Relaxed surfaces of YPdZn (P-62m)

Miller indices refer to the conventional cell with roughly a = 7.2 Å, c = 3.9 Å. A slab's termination, or an adsorbate's site, needn't be the most stable one. Unless it was free, the lattice is the bulk crystal's, which may come from another functional.

A (11-21) slab (12 Pd, 12 Y and 12 Zn atoms), relaxed in r2SCAN with the first 18 atoms held:
36
Lattice="8.2143 0 0 -1.4013 8.0939 0 0 0 24.5455" pbc="T T F"
Pd 5.911 0.517 10.29
Pd -0.499 5.913 10.29
Y 6.208 3.417 10.54
Y 2.308 6.7 10.54
Zn 3.504 1.732 10.948
Zn 1.109 3.749 10.948
Y 0.504 0.599 11.112
Pd 3.608 4.286 11.61
Zn 5.308 6.306 11.615
Pd 7.715 2.66 12.931
Pd 1.305 8.056 12.931
Y 5.513 0.749 13.18
Y -0.203 5.56 13.18
Zn 5.308 3.875 13.588
Zn 2.913 5.892 13.588
Y 2.308 2.742 13.752
Zn 0.299 0.355 14.255
Pd 5.412 6.429 14.251
Pd 5.929 3.699 7.803
Pd 2.633 6.473 7.803
Y 4.331 1.303 8.012
Y 0.545 4.49 8.012
Zn 7.512 1.613 8.354
Zn 0.308 7.677 8.354
Y 5.478 6.508 8.579
Zn 3.509 4.168 8.926
Pd 1.768 2.1 8.998
Pd 4.531 2.113 15.658
Pd 1.309 4.825 15.658
Y 7.31 2.922 15.757
Y 1.632 7.701 15.757
Zn 6.178 0.017 16.15
Y 4.108 4.88 16.244
Zn -1.037 6.091 16.15
Zn 2.11 2.507 16.734
Pd 0.467 0.555 16.759

A (11-20) slab (9 Pd, 9 Y and 9 Zn atoms), relaxed in r2SCAN with the first 9 atoms held:
27
Lattice="3.8494 0 0 0 12.5686 0 0 0 25.2684" pbc="T T F"
Zn 1.925 6.284 11.278
Y 0 3.735 11.615
Y 0 8.833 11.615
Y 0 0 12.401
Pd 1.925 2.095 13.086
Pd 0 6.284 13.086
Pd 1.925 10.474 13.086
Zn 1.925 4.719 13.99
Zn 1.925 7.85 13.99
Zn 1.925 0 7.951
Y 0 2.491 8.092
Y 0 10.078 8.092
Y 0 6.284 8.906
Pd 1.925 4.161 9.356
Pd 1.925 8.407 9.356
Pd 0 0 9.609
Zn 1.925 1.626 10.388
Zn 1.925 10.943 10.388
Zn 1.925 0 14.836
Y 0 2.65 15.198
Y 0 9.919 15.198
Y 0 6.284 15.989
Pd 0 0 16.625
Pd 1.925 4.135 16.67
Pd 1.925 8.434 16.67
Zn 1.925 1.544 17.349
Zn 1.925 11.025 17.349

A (20-21) slab (30 Pd, 30 Y and 30 Zn atoms), relaxed in r2SCAN with the first 28 atoms held:
90
Lattice="10.5796 0 0 -4.9772 13.6328 0 0 0 27.4708" pbc="T T F"
Pd 1.713 4.488 11.707
Pd -0.775 11.304 11.707
Y -1.167 5.003 11.761
Y -3.655 11.82 11.761
Zn 6.383 4.255 12.518
Zn 3.894 11.071 12.518
Pd 1.713 0.625 13.33
Y 3.584 2.875 13.276
Pd -0.775 7.442 13.33
Y 1.095 9.691 13.276
Y 9.413 0.303 13.735
Zn 6.383 1.368 13.731
Zn 0.465 3.07 13.74
Pd 8.404 3.068 13.735
Y 6.924 7.12 13.735
Zn 3.894 8.184 13.731
Zn -2.024 9.886 13.74
Pd 5.915 9.884 13.735
Pd 4.514 5.511 14.141
Pd 2.026 12.327 14.141
Y 1.635 6.026 14.195
Y -0.854 12.842 14.195
Zn -1.395 5.278 14.953
Zn -3.884 12.094 14.953
Y 6.385 3.898 15.71
Y 3.896 10.714 15.71
Pd 4.514 1.648 15.764
Pd 2.026 8.465 15.764
Zn -1.767 8.846 7.952
Y 8.537 0.94 8.559
Pd 4.117 5.493 8.605
Y 5.976 7.711 8.565
Pd 1.698 12.378 8.597
Y 1.262 5.104 8.924
Zn -1.718 6.196 8.895
Y -1.158 11.909 8.91
Pd 2.761 0.965 9.02
Zn 5.379 1.017 8.969
Zn 2.873 7.799 8.985
Pd 0.293 7.859 9.002
Zn -4.164 12.935 8.959
Pd -3.581 10.31 9.155
Pd -1.2 3.591 9.287
Y 6.571 3.988 9.4
Y 4.115 10.819 9.399
Zn 3.569 3.246 10.006
Zn 1.115 10.106 10.008
Y 0.737 1.889 10.84
Pd 4.518 13.254 10.84
Pd 6.993 6.428 10.851
Y -1.76 8.713 10.896
Zn 3.596 0.323 11.337
Pd 5.588 2.086 11.314
Zn 8.25 2.059 11.317
Y 4.129 6.099 11.31
Zn 1.11 7.137 11.344
Pd 3.104 8.91 11.304
Zn 5.762 8.885 11.312
Y 1.662 12.919 11.304
Zn 3.268 4.056 16.124
Zn 0.784 10.892 16.143
Y 1.63 1.317 16.171
Zn 9.175 2.394 16.154
Pd 0.608 4.136 16.163
Y -0.875 8.139 16.157
Zn 6.673 9.222 16.158
Pd -1.881 10.949 16.165
Y 6.929 0.292 16.628
Pd 7.311 6.542 16.629
Y 4.454 7.116 16.574
Pd 4.823 13.365 16.617
Zn 1.364 6.34 17.437
Zn -1.09 13.132 17.495
Y -1.376 4.943 18.076
Y -3.88 11.766 18.065
Pd 7.304 2.832 18.179
Pd 4.827 9.51 18.315
Zn 1.442 3.405 18.506
Pd 3.397 5.122 18.463
Zn -0.979 10.294 18.488
Pd 1.039 11.941 18.463
Zn 3.595 11.905 18.512
Y 4.432 2.401 18.552
Zn 6.015 5.157 18.578
Y 1.956 9.191 18.556
Pd 1.963 0.86 18.874
Y 9.663 1.344 18.908
Pd -0.488 7.697 18.867
Y 7.276 8.195 18.905
Zn 4.368 7.204 19.507

A (10-10) slab (6 Pd, 6 Y and 6 Zn atoms), relaxed in r2SCAN with the first 7 atoms held:
18
Lattice="3.8494 0 0 0 7.2565 0 0 0 26.3029" pbc="T T F"
Zn 1.925 2.724 10.803
Y 0 0.685 12.369
Pd 0 3.628 12.369
Zn 1.925 5.436 12.369
Zn 1.925 2.724 13.934
Pd 1.925 0 14.463
Y 0 5.1 14.917
Zn 1.925 6.294 7.815
Pd 1.925 3.759 8.241
Y 0 1.618 8.709
Y 0 5.051 9.901
Pd 1.925 0.043 10.205
Y 0 1.523 16.053
Pd 1.925 3.705 16.676
Zn 1.925 6.418 17.094
Pd 0 0.131 18.508
Zn 1.925 1.797 18.543
Y 0 4.459 18.545
